Relaxed point defects in CuHg2AlSe4 (I-4)

Each is one defect in a periodic cell, named by the atoms that it adds and removes. Nearby atoms may have rearranged, and its site needn't be the most stable one. Unless it was free, the lattice is the bulk crystal's, which may come from another functional.

Cu in place of one Se atom (Al6Cu7Hg12Se23, charge -2, atomic moments summing to 0.6 μB), loosely relaxed in r2SCAN+rVV10:
48
Lattice="2.9437 -8.8311 -5.7328 2.9437 8.8311 -5.7328 8.8311 -2.9437 5.7328" pbc="T T T"
Hg 5.808 -2.965 -8.591
Hg 5.901 2.948 -8.576
Al 8.854 -0.023 -8.548
Se 10.134 -1.488 -7.157
Se 4.258 4.509 -7.165
Se 4.104 -1.409 -7.145
Se 7.637 1.468 -7.129
Hg 5.877 -5.877 -5.662
Cu 8.938 -3.02 -5.702
Cu 2.955 -2.921 -5.667
Hg 5.927 -0.117 -5.731
Hg 11.771 0.031 -5.661
Se 4.406 1.787 -4.557
Se 10.56 -4.213 -4.413
Se 7.433 4.269 -4.41
Se 7.508 -1.697 -4.3
Se 13.31 -1.713 -4.302
Se 4.462 7.58 -4.278
Se 4.485 -4.119 -4.242
Se 10.361 1.691 -4.22
Se 7.454 -7.531 -4.096
Al 6.027 2.814 -3.104
Hg 7.784 0.909 -2.971
Al 6.04 -2.879 -2.867
Al 11.724 -2.834 -2.861
Hg 3.087 0.15 -2.895
Hg 9.092 -5.638 -2.785
Hg 8.949 5.696 -2.671
Se 10.374 -1.235 -1.726
Se 4.857 4.325 -1.519
Se 10.614 -7.397 -1.378
Se 7.204 -4.362 -1.387
Se 4.873 -1.298 -1.435
Se 1.259 1.405 -1.343
Se 10.419 4.117 -1.22
Cu 5.471 2.17 -0.688
Cu 11.663 0.05 -0.19
Hg 3.069 -2.794 -0.091
Hg 9.071 -2.809 -0.128
Cu 6.01 -5.909 0.028
Hg 7.95 1.839 -0.023
Cu 11.715 5.732 -0.029
Cu 6.028 -0.022 0.256
Se 10.279 1.212 1.413
Se 10.346 -4.559 1.478
Se 7.455 -1.39 1.568
Al 8.835 -5.803 2.885
Al 8.916 -0.041 2.922

Cu in place of one Al atom (Al5Cu7Hg12Se24, charge -2), relaxed in r2SCAN+rVV10:
48
Lattice="2.9437 -8.8311 -5.7328 2.9437 8.8311 -5.7328 8.8311 -2.9437 5.7328" pbc="T T T"
Al 8.832 -0.008 -8.6
Hg 5.983 -2.984 -8.467
Hg 5.873 2.931 -8.549
Se 4.164 -1.478 -7.18
Se 10.084 -1.488 -7.186
Se 7.673 -4.428 -7.148
Se 7.598 1.435 -7.145
Se 4.167 4.442 -7.143
Hg 5.93 -5.791 -5.819
Cu 8.811 -2.923 -5.734
Hg 5.784 0.039 -5.655
Hg 11.74 0.007 -5.747
Cu 2.946 8.81 -5.726
Se 7.334 -7.6 -4.318
Se 4.399 -4.183 -4.275
Se 10.336 -4.175 -4.348
Se 7.344 -1.694 -4.313
Se 13.239 -1.708 -4.312
Se 10.284 1.691 -4.291
Se 4.427 1.784 -4.317
Se 7.349 4.113 -4.332
Se 4.431 7.578 -4.306
Hg 2.979 0.085 -3.003
Hg 8.841 -5.878 -2.934
Al 11.771 -2.956 -2.88
Al 5.876 -2.911 -2.868
Cu 5.901 2.942 -2.879
Al 11.752 2.938 -2.859
Hg 8.71 0.042 -2.743
Se 7.135 -4.403 -1.46
Se 10.541 -1.473 -1.463
Se 4.645 -1.433 -1.451
Se 10.536 -7.365 -1.434
Se 1.247 1.466 -1.399
Se 7.05 1.491 -1.398
Se 10.527 4.401 -1.419
Hg 8.815 2.823 -0.06
Cu 5.897 -5.869 -0.019
Cu 11.769 -5.887 0.007
Hg 3.044 -2.975 0.045
Hg 8.84 -2.933 -0.02
Cu 5.917 -0.013 0.029
Cu 11.761 -0.018 -0.006
Se 10.274 -4.662 1.431
Se 7.395 -1.242 1.46
Se 10.338 1.243 1.476
Hg 5.851 -3.039 2.733
Al 8.871 -0.004 2.89

Cu in place of one Al atom (Al5Cu7Hg12Se24, charge -1, atomic moments summing to 0.8 μB), relaxed in r2SCAN+rVV10:
48
Lattice="2.9437 -8.8311 -5.7328 2.9437 8.8311 -5.7328 8.8311 -2.9437 5.7328" pbc="T T T"
Al 8.826 -0.014 -8.594
Hg 5.984 -2.985 -8.485
Hg 5.874 2.937 -8.549
Se 4.171 -1.485 -7.174
Se 10.082 -1.496 -7.183
Se 7.68 -4.432 -7.125
Se 7.598 1.443 -7.143
Se 4.167 4.44 -7.138
Hg 5.924 -5.804 -5.808
Hg 11.746 -0.004 -5.751
Cu 8.821 -2.928 -5.712
Hg 5.794 0.039 -5.685
Cu 2.949 8.808 -5.719
Se 7.326 -7.604 -4.31
Se 4.399 -4.189 -4.286
Se 10.342 -4.183 -4.331
Se 7.343 -1.689 -4.318
Se 13.248 -1.704 -4.307
Se 10.283 1.693 -4.296
Se 4.423 1.763 -4.308
Se 7.35 4.127 -4.333
Se 4.431 7.565 -4.309
Hg 2.959 0.077 -2.986
Hg 8.84 -5.889 -2.928
Al 11.78 -2.95 -2.877
Al 5.876 -2.922 -2.874
Al 11.754 2.941 -2.86
Cu 5.898 2.953 -2.879
Hg 8.721 0.051 -2.774
Se 7.135 -4.407 -1.463
Se 10.535 -1.468 -1.457
Se 4.648 -1.43 -1.459
Se 10.534 -7.362 -1.431
Se 1.243 1.465 -1.4
Se 7.04 1.494 -1.393
Se 10.528 4.409 -1.42
Hg 8.819 2.84 -0.066
Cu 5.899 -5.865 -0.015
Cu 11.767 -5.885 0.013
Hg 3.041 -2.963 0.017
Hg 8.834 -2.94 -0.025
Cu 5.91 -0.005 0.032
Cu 11.764 -0.022 0.005
Se 10.275 -4.659 1.427
Se 7.392 -1.236 1.446
Se 10.338 1.245 1.467
Hg 5.857 -3.028 2.742
Al 8.862 0 2.89

Hg in place of one Se atom (Al6Cu6Hg13Se23, charge -2), relaxed in r2SCAN+rVV10:
48
Lattice="2.9437 -8.8311 -5.7328 2.9437 8.8311 -5.7328 8.8311 -2.9437 5.7328" pbc="T T T"
Cu 5.861 -0.037 -11.383
Se 7.358 -1.217 -9.938
Hg 5.837 -2.867 -8.456
Al 8.74 -0.013 -8.392
Se 7.689 -4.352 -7.225
Se 4.183 4.528 -7.19
Se 10.06 -1.498 -7.06
Se 4.089 -1.402 -7.114
Se 7.494 1.466 -7.016
Hg 5.996 -5.835 -5.825
Cu 2.961 -2.951 -5.66
Cu 8.849 2.949 -5.665
Cu 8.91 -3.051 -5.573
Hg 5.873 -0.19 -5.555
Se 4.33 1.771 -4.572
Se 10.573 -4.322 -4.428
Se 7.328 4.305 -4.361
Se 4.48 -4.185 -4.272
Se 13.257 -1.695 -4.254
Se 10.468 1.78 -4.334
Se 7.492 -1.714 -4.187
Se 7.238 -7.567 -4.034
Hg 7.922 1.129 -3.187
Al 5.85 2.861 -3.071
Hg 8.993 -5.75 -2.934
Al 5.966 -2.932 -2.852
Al 11.679 -2.895 -2.868
Hg 3.009 0.171 -2.904
Hg 2.95 -5.864 -2.837
Hg 8.87 5.843 -2.765
Se 10.347 -1.267 -1.774
Se 10.59 -7.369 -1.397
Se 7.152 -4.425 -1.409
Se 4.718 -1.388 -1.441
Se 10.562 4.388 -1.359
Se 1.27 1.431 -1.295
Hg 6.249 1.681 -0.749
Hg 9.029 2.015 -0.585
Hg 8.99 -2.844 -0.24
Cu 11.594 0.048 -0.238
Hg 8.866 -8.827 0.004
Hg 2.926 -2.812 -0.038
Cu 5.545 -0.414 0.591
Se 10.376 -4.509 1.4
Se 7.498 -1.32 1.513
Se 10.479 1.148 1.64
Al 8.886 -5.726 2.817
Al 8.922 -0.012 2.961

Hg in place of one Se atom (Al6Cu6Hg13Se23, charge -1, atomic moments summing to 0.6 μB), relaxed in r2SCAN+rVV10:
48
Lattice="2.9437 -8.8311 -5.7328 2.9437 8.8311 -5.7328 8.8311 -2.9437 5.7328" pbc="T T T"
Cu 5.89 -0.011 -11.391
Hg 5.905 -2.988 -8.498
Al 8.725 -0.021 -8.431
Se 7.733 -4.497 -7.2
Se 4.125 -1.464 -7.169
Se 4.189 4.509 -7.184
Se 10.047 -1.492 -7.081
Se 7.501 1.454 -7.03
Hg 5.96 -5.875 -5.773
Cu 2.962 -2.964 -5.702
Hg 11.767 -0.002 -5.677
Cu 8.858 2.933 -5.685
Cu 8.868 -3.029 -5.647
Hg 5.856 -0.213 -5.625
Se 4.372 1.736 -4.498
Se 7.339 4.265 -4.371
Se 4.468 -4.187 -4.292
Se 10.469 -4.192 -4.312
Se 13.266 -1.693 -4.258
Se 10.382 1.728 -4.276
Se 7.479 -1.719 -4.217
Se 4.401 7.581 -4.229
Se 7.245 -7.587 -4.077
Hg 7.888 0.986 -3.138
Al 5.941 2.803 -3.041
Hg 8.96 -5.796 -2.882
Al 5.957 -2.939 -2.87
Hg 2.953 0.116 -2.931
Hg 8.793 5.917 -2.858
Hg 2.965 -5.863 -2.841
Al 11.72 -2.838 -2.802
Se 10.37 -1.228 -1.703
Se 4.701 -1.396 -1.477
Se 10.597 4.487 -1.461
Se 10.558 -7.393 -1.397
Se 7.132 -4.43 -1.412
Se 1.26 1.455 -1.352
Hg 6.533 1.701 -0.598
Hg 8.99 -2.874 -0.27
Cu 11.689 -0.002 -0.183
Hg 9.022 2.723 -0.191
Hg 2.938 -2.832 -0.055
Cu 5.536 -0.412 0.508
Se 10.347 -4.562 1.369
Se 7.485 -1.317 1.448
Se 10.416 1.148 1.527
Al 8.88 -5.79 2.802
Al 8.87 -0.01 2.918

Hg in place of one Al atom (Al5Cu6Hg13Se24, charge -1), loosely relaxed in r2SCAN+rVV10:
48
Lattice="2.9437 -8.8311 -5.7328 2.9437 8.8311 -5.7328 8.8311 -2.9437 5.7328" pbc="T T T"
Cu 5.887 -0.01 -11.445
Al 8.834 -0.012 -8.593
Hg 5.861 2.944 -8.551
Hg 5.941 -2.95 -8.523
Se 4.133 -1.499 -7.186
Se 10.084 -1.48 -7.167
Se 7.6 1.446 -7.158
Se 4.149 4.441 -7.145
Se 7.531 -4.29 -6.969
Hg 5.835 -0.022 -5.76
Hg 5.865 -5.854 -5.736
Cu 8.856 -2.854 -5.653
Se 4.264 1.62 -4.495
Se 7.503 4.265 -4.507
Se 7.339 -7.608 -4.304
Se 4.383 -4.169 -4.258
Se 10.345 -4.168 -4.342
Se 7.331 -1.654 -4.29
Se 13.248 -1.707 -4.298
Se 10.293 1.689 -4.315
Se 4.422 7.585 -4.298
Hg 8.883 -5.902 -2.951
Hg 2.922 0.013 -2.955
Al 5.876 -2.909 -2.867
Al 11.774 -2.948 -2.873
Hg 5.887 2.939 -2.894
Al 11.745 2.935 -2.868
Hg 8.815 5.833 -2.906
Hg 8.756 0.06 -2.821
Se 7.179 -4.399 -1.514
Se 10.495 -1.488 -1.495
Se 4.656 -1.416 -1.456
Se 10.546 -7.372 -1.429
Se 1.252 1.452 -1.392
Se 10.547 4.411 -1.414
Se 7.193 1.365 -1.219
Cu 5.985 -5.897 -0.107
Cu 11.67 0.009 -0.086
Hg 8.832 -8.836 -0.014
Cu 11.759 -5.896 0.017
Hg 2.971 -2.909 -0.026
Hg 8.826 -2.94 -0.02
Hg 8.888 2.902 0.008
Cu 5.889 -0.088 0.108
Se 10.253 -4.678 1.415
Se 7.419 -1.27 1.494
Se 10.354 1.231 1.488
Al 8.88 -0.006 2.903

Al in place of one Se atom (Al7Cu6Hg12Se23, charge +1), relaxed in r2SCAN+rVV10:
48
Lattice="2.9437 -8.8311 -5.7328 2.9437 8.8311 -5.7328 8.8311 -2.9437 5.7328" pbc="T T T"
Hg 5.905 2.896 -8.585
Hg 6.064 -3.064 -8.52
Se 4.167 4.467 -7.256
Se 4.229 -1.572 -7.224
Se 10.078 -1.45 -7.151
Se 7.627 1.447 -7.155
Se 7.785 -4.544 -7.1
Hg 5.894 -5.865 -5.812
Cu 2.982 -2.993 -5.775
Hg 5.838 -0.033 -5.822
Cu 2.958 8.783 -5.758
Cu 8.854 -2.838 -5.666
Cu 8.86 2.913 -5.717
Hg 11.715 -0.018 -5.579
Hg 5.742 5.686 -5.524
Se 4.248 1.81 -4.65
Se 7.366 -7.605 -4.35
Se 4.432 -4.212 -4.324
Se 10.248 -4.2 -4.292
Se 13.29 -1.749 -4.331
Se 7.366 4.067 -4.253
Se 4.428 7.589 -4.302
Se 10.277 1.705 -4.238
Se 7.378 -1.428 -4.05
Hg 2.788 0.224 -3.131
Al 5.761 2.71 -2.999
Al 5.916 -8.831 -2.877
Al 5.909 -2.97 -2.923
Al 11.84 -3.004 -2.904
Hg 8.826 -5.963 -2.805
Al 6.47 0.252 -2.346
Hg 8.976 0.961 -1.798
Se 10.456 -1.506 -1.714
Se 4.614 -1.386 -1.579
Se 10.552 4.438 -1.477
Se 10.504 -7.423 -1.38
Se 7.089 -4.432 -1.445
Se 1.223 1.476 -1.414
Cu 11.494 0.096 -0.293
Hg 8.942 -2.976 -0.209
Hg 8.789 3.004 0.081
Cu 5.744 -0.332 0.189
Se 10.354 -4.634 1.322
Se 7.485 -1.303 1.379
Se 10.342 1.253 1.485
Al 8.854 -5.8 2.76
Hg 5.878 -2.918 2.853
Al 8.831 0.026 2.88

Al in place of one Se atom (Al7Cu6Hg12Se23, charge +3), loosely relaxed in r2SCAN+rVV10:
48
Lattice="2.9437 -8.8311 -5.7328 2.9437 8.8311 -5.7328 8.8311 -2.9437 5.7328" pbc="T T T"
Se 7.338 -1.137 -9.98
Hg 5.946 -2.991 -8.58
Se 4.081 -1.556 -7.197
Se 7.7 -4.451 -7.107
Se 10.111 -1.411 -7.134
Se 7.744 1.547 -7.14
Se 4.237 4.387 -7.144
Hg 6.052 -0.192 -6.364
Cu 8.956 -2.93 -5.771
Hg 6.004 -5.936 -5.667
Cu 2.986 -3.06 -5.716
Cu 14.683 -2.933 -5.746
Cu 8.971 2.91 -5.598
Hg 11.734 -0.029 -5.549
Hg 5.633 5.786 -5.451
Se 7.489 -7.644 -4.354
Se 4.474 -4.259 -4.327
Se 10.29 -4.203 -4.292
Se 13.269 -1.733 -4.251
Se 7.475 4.279 -4.321
Se 7.36 -1.576 -4.194
Se 4.577 1.563 -4.245
Se 10.245 1.623 -4.08
Al 5.952 -0.017 -3.03
Al 5.921 3.102 -2.984
Al 5.99 -8.784 -2.875
Hg 2.991 -5.915 -2.88
Al 5.968 -3.083 -2.902
Hg 2.415 0.007 -2.892
Hg 8.872 -5.936 -2.81
Al 11.717 -2.876 -2.834
Al 11.785 2.926 -2.833
Hg 8.132 1.294 -2.356
Se 10.354 -1.318 -1.685
Se 4.652 -1.44 -1.608
Se 10.536 4.442 -1.452
Se 10.492 -7.421 -1.355
Se 7.155 -4.48 -1.393
Se 1.196 1.581 -1.313
Hg 9.034 -2.984 -0.255
Cu 11.644 -0.048 -0.228
Cu 5.77 -0.405 0.167
Hg 9.138 3.107 0.323
Se 10.287 -4.764 1.343
Se 7.559 -1.309 1.336
Se 10.408 1.125 1.448
Hg 5.964 -2.74 2.874
Al 8.792 0.031 2.888

Al in place of one Se atom (Al7Cu6Hg12Se23, charge -1), loosely relaxed in r2SCAN+rVV10:
48
Lattice="2.9437 -8.8311 -5.7328 2.9437 8.8311 -5.7328 8.8311 -2.9437 5.7328" pbc="T T T"
Hg 5.727 -2.789 -8.633
Se 7.508 -4.276 -7.286
Se 10.115 -1.487 -7.186
Se 4.308 4.531 -7.228
Se 4.108 -1.368 -7.145
Se 7.598 1.467 -7.123
Cu 8.934 -3.059 -5.769
Hg 5.983 -5.782 -5.739
Cu 2.987 -2.919 -5.681
Hg 5.96 -0.101 -5.634
Hg 5.921 5.899 -5.57
Se 4.296 1.773 -4.659
Se 10.512 -4.299 -4.491
Se 7.52 -1.749 -4.373
Se 10.5 1.782 -4.403
Se 13.299 -1.72 -4.343
Se 7.339 4.099 -4.295
Se 4.458 7.664 -4.312
Se 4.488 -4.097 -4.233
Se 7.37 -7.462 -4.142
Al 11.731 -2.917 -2.958
Hg 2.947 0.212 -2.99
Al 5.6 2.928 -2.992
Hg 2.995 -5.897 -2.912
Al 6.044 -2.824 -2.892
Hg 8.582 0.656 -2.854
Al 5.915 -8.8 -2.813
Hg 8.98 -5.637 -2.829
Hg 8.853 5.575 -2.61
Se 10.44 -1.337 -1.75
Al 6.431 1.003 -1.641
Se 4.94 -1.137 -1.453
Se 10.631 -7.337 -1.424
Se 7.154 -4.316 -1.377
Se 1.306 1.443 -1.277
Se 10.444 4.08 -1.215
Cu 11.662 0.11 -0.309
Hg 8.906 -8.854 -0.075
Hg 8.997 -2.767 -0.13
Cu 11.691 5.754 -0.077
Cu 5.948 -5.887 -0.012
Hg 8.02 1.71 0.213
Cu 5.978 -0.076 0.543
Se 10.356 -4.54 1.42
Se 10.353 1.175 1.454
Se 7.476 -1.471 1.703
Al 8.876 -5.764 2.865
Al 8.953 -0.047 2.971

Al in place of one Se atom (Al7Cu6Hg12Se23, charge -3), loosely relaxed in r2SCAN+rVV10:
48
Lattice="2.9437 -8.8311 -5.7328 2.9437 8.8311 -5.7328 8.8311 -2.9437 5.7328" pbc="T T T"
Hg 5.829 -2.867 -8.645
Hg 5.866 2.917 -8.558
Al 8.83 0.012 -8.519
Se 7.595 -4.292 -7.263
Se 10.143 -1.47 -7.185
Se 4.151 4.421 -7.209
Se 4.17 -1.443 -7.13
Se 7.553 1.434 -7.094
Hg 5.997 -5.782 -5.819
Cu 8.938 -2.973 -5.772
Cu 2.955 -2.957 -5.715
Hg 11.774 0.017 -5.696
Cu 8.793 2.951 -5.702
Hg 5.896 -0.07 -5.55
Se 4.355 1.818 -4.536
Se 7.377 -1.849 -4.373
Se 4.414 -4.214 -4.278
Se 10.414 -4.159 -4.328
Se 13.276 -1.735 -4.319
Se 10.377 1.758 -4.344
Se 7.332 4.211 -4.292
Se 4.523 7.579 -4.29
Se 7.321 -7.54 -4.199
Hg 3.008 0.129 -2.965
Hg 8.942 -5.777 -2.876
Al 5.904 -2.939 -2.894
Al 11.787 -2.929 -2.851
Al 5.805 2.902 -2.916
Hg 8.535 0.328 -2.718
Hg 8.965 5.663 -2.723
Se 10.518 -1.421 -1.576
Se 10.57 -7.387 -1.424
Se 7.092 -4.414 -1.423
Se 4.744 -1.362 -1.448
Se 1.293 1.487 -1.367
Al 6.713 1.246 -1.329
Se 10.676 4.257 -1.269
Hg 8.519 2.636 -0.347
Hg 3.047 -2.948 -0.159
Hg 8.885 -2.876 -0.16
Cu 11.606 0.081 -0.099
Cu 0.082 -0.024 0.036
Cu 5.829 -0.133 0.331
Se 10.326 -4.587 1.39
Se 7.412 -1.359 1.547
Se 10.282 1.265 1.472
Al 8.879 -5.841 2.818
Al 8.898 -0.012 2.897

Al in place of one Se atom (Al7Cu6Hg12Se23, charge +2, atomic moments summing to 0.6 μB), loosely relaxed in r2SCAN+rVV10:
48
Lattice="2.9437 -8.8311 -5.7328 2.9437 8.8311 -5.7328 8.8311 -2.9437 5.7328" pbc="T T T"
Se 7.367 -1.145 -9.967
Hg 5.946 -2.996 -8.584
Se 4.104 -1.56 -7.194
Se 7.734 -4.46 -7.124
Se 10.153 -1.429 -7.144
Se 7.752 1.544 -7.148
Se 4.213 4.399 -7.15
Hg 6.07 -0.195 -6.322
Cu 8.967 -2.922 -5.751
Cu 2.947 -8.787 -5.698
Hg 6.025 -5.916 -5.693
Cu 2.987 -3.078 -5.738
Cu 8.984 2.89 -5.579
Hg 11.657 0.058 -5.505
Hg 5.645 5.776 -5.475
Se 7.497 -7.626 -4.339
Se 4.479 -4.261 -4.322
Se 10.35 -4.195 -4.306
Se 13.257 -1.697 -4.271
Se 4.493 1.563 -4.335
Se 7.457 4.257 -4.314
Se 7.401 -1.605 -4.2
Se 10.152 1.592 -3.992
Al 5.99 0.031 -3.117
Al 5.881 3.037 -3.021
Al 6.016 -8.796 -2.863
Hg 2.974 -5.908 -2.869
Al 5.973 -3.07 -2.905
Hg 2.414 0.012 -2.946
Al 11.743 2.932 -2.854
Hg 8.923 -5.886 -2.837
Al 11.746 -2.882 -2.838
Hg 7.926 1.41 -2.006
Se 4.682 -1.388 -1.653
Se 10.399 -1.325 -1.672
Se 10.483 -7.442 -1.365
Se 7.147 -4.489 -1.397
Se 10.615 4.469 -1.408
Se 1.225 1.575 -1.319
Hg 9.027 -2.975 -0.278
Cu 11.673 -0.074 -0.161
Hg 8.93 2.91 0.069
Cu 5.783 -0.375 0.159
Se 10.272 -4.786 1.319
Se 7.562 -1.3 1.335
Se 10.428 1.147 1.478
Hg 6.034 -2.811 2.904
Al 8.823 0.035 2.882

Al in place of one Se atom (Al7Cu6Hg12Se23, charge -2, atomic moments summing to 0.5 μB), loosely relaxed in r2SCAN+rVV10:
48
Lattice="2.9437 -8.8311 -5.7328 2.9437 8.8311 -5.7328 8.8311 -2.9437 5.7328" pbc="T T T"
Hg 5.81 -2.829 -8.616
Hg 5.894 2.907 -8.575
Al 8.841 0.019 -8.548
Se 7.568 -4.284 -7.239
Se 10.136 -1.469 -7.19
Se 4.209 4.465 -7.203
Se 4.149 -1.422 -7.116
Se 7.575 1.429 -7.096
Hg 5.957 -5.789 -5.829
Cu 8.933 -2.975 -5.767
Cu 2.955 -2.953 -5.699
Cu 8.83 2.936 -5.7
Cu 2.974 8.77 -5.733
Hg 5.92 -0.099 -5.566
Se 4.343 1.763 -4.518
Se 10.421 1.738 -4.363
Se 4.42 -4.205 -4.273
Se 10.428 -4.145 -4.33
Se 7.415 -1.83 -4.343
Se 13.292 -1.737 -4.311
Se 7.326 4.131 -4.268
Se 4.5 7.595 -4.307
Se 7.333 -7.513 -4.219
Hg 8.958 -5.761 -2.887
Al 5.933 -2.948 -2.896
Hg 2.976 0.115 -2.947
Al 5.722 2.888 -2.881
Al 11.776 -2.898 -2.842
Hg 8.529 0.435 -2.777
Hg 8.912 5.724 -2.794
Se 10.503 -1.359 -1.605
Se 4.705 -1.412 -1.46
Se 10.585 -7.367 -1.438
Se 7.114 -4.415 -1.411
Se 1.269 1.468 -1.374
Al 6.717 1.251 -1.305
Se 10.56 4.282 -1.319
Hg 8.935 -2.874 -0.191
Hg 8.52 2.55 -0.207
Cu 11.679 0.076 -0.134
Hg 8.879 -8.843 0.008
Hg 3.039 -2.965 -0.032
Cu 5.746 -0.206 0.332
Se 10.326 -4.58 1.401
Se 7.446 -1.337 1.503
Se 10.359 1.243 1.482
Al 8.865 -5.824 2.834
Al 8.912 0.005 2.884

Al in place of one Cu atom (Al7Cu5Hg12Se24, charge +2), loosely relaxed in r2SCAN+rVV10:
48
Lattice="2.9437 -8.8311 -5.7328 2.9437 8.8311 -5.7328 8.8311 -2.9437 5.7328" pbc="T T T"
Hg 5.766 -3.032 -8.54
Se 7.58 -4.402 -7.174
Se 10.002 -1.455 -7.168
Se 4.194 -1.448 -7.155
Se 4.159 4.363 -7.175
Se 7.586 1.478 -7.128
Cu 8.794 -2.936 -5.744
Hg 5.883 0.007 -5.684
Cu 2.944 2.897 -5.736
Cu 8.833 2.941 -5.695
Hg 5.997 -5.82 -5.587
Se 13.229 -1.666 -4.368
Se 7.394 -7.622 -4.299
Se 10.28 -4.157 -4.327
Se 4.418 -4.138 -4.325
Se 7.355 -1.71 -4.304
Se 4.41 1.713 -4.285
Se 10.314 1.722 -4.273
Se 7.354 4.175 -4.282
Se 4.414 7.55 -4.33
Al 5.863 -8.772 -2.873
Hg 8.809 -5.851 -2.855
Al 11.783 -2.984 -2.891
Al 5.903 -2.938 -2.853
Hg 3.031 -0.1 -2.943
Hg 8.837 -0.023 -2.884
Hg 3.042 -5.839 -2.84
Al 5.884 2.939 -2.84
Se 10.582 -1.483 -1.473
Se 10.569 -7.325 -1.444
Se 7.101 -4.425 -1.408
Se 4.684 -1.47 -1.392
Se 1.286 1.472 -1.393
Se 7.142 1.465 -1.437
Se 10.497 4.401 -1.405
Hg 8.735 -8.694 -0.171
Hg 3.007 -3.063 -0.148
Hg 8.856 -2.943 -0.099
Cu 11.774 -5.851 -0.004
Cu 5.936 0.003 0.002
Hg 8.733 2.861 0.142
Se 10.288 -4.635 1.409
Se 7.395 -1.267 1.403
Se 10.295 1.158 1.418
Hg 5.798 -2.838 2.773
Al 8.879 -5.885 2.869
Al 8.793 -0.024 2.879
Al 8.833 -2.951 5.723

Al in place of one Hg atom (Al7Cu6Hg11Se24, charge +1), relaxed in r2SCAN+rVV10:
48
Lattice="2.9437 -8.8311 -5.7328 2.9437 8.8311 -5.7328 8.8311 -2.9437 5.7328" pbc="T T T"
Hg 5.938 -2.979 -8.615
Hg 5.813 2.966 -8.616
Al 8.8 -0.051 -8.54
Se 7.629 -4.464 -7.16
Se 10.09 -1.477 -7.127
Se 4.15 4.417 -7.138
Se 4.336 -1.323 -7.048
Se 7.432 1.331 -7.044
Cu 8.768 2.918 -5.773
Hg 5.904 -5.915 -5.744
Cu 3.032 -2.893 -5.728
Cu 8.809 -2.919 -5.716
Al 5.892 -0.005 -5.729
Cu 2.967 2.856 -5.733
Se 7.216 -1.582 -4.427
Se 4.561 1.554 -4.421
Se 10.314 1.726 -4.364
Se 4.412 -4.218 -4.303
Se 10.326 -4.156 -4.273
Se 13.253 -1.714 -4.334
Se 7.362 4.187 -4.317
Se 4.414 7.592 -4.307
Se 7.305 -7.597 -4.227
Hg 8.848 -5.889 -2.864
Al 5.834 -2.918 -2.886
Hg 2.902 -0.06 -2.883
Hg 8.856 0.067 -2.886
Al 5.937 2.914 -2.885
Al 11.796 -2.894 -2.84
Se 7.066 -4.417 -1.477
Se 1.263 1.467 -1.45
Se 10.618 -7.309 -1.434
Se 10.481 -1.482 -1.432
Se 4.649 -1.447 -1.415
Se 7.117 1.452 -1.398
Se 10.549 4.412 -1.431
Hg 8.885 -8.789 -0.048
Hg 8.746 -2.967 0
Hg 2.94 -2.943 -0.017
Cu 0.021 0 -0.024
Hg 8.837 2.953 -0.006
Cu 5.844 0.026 0.058
Se 10.28 -4.668 1.378
Se 7.361 -1.209 1.435
Se 10.35 1.229 1.418
Al 8.826 -5.89 2.855
Hg 5.903 -2.94 2.86
Al 8.863 0.015 2.859
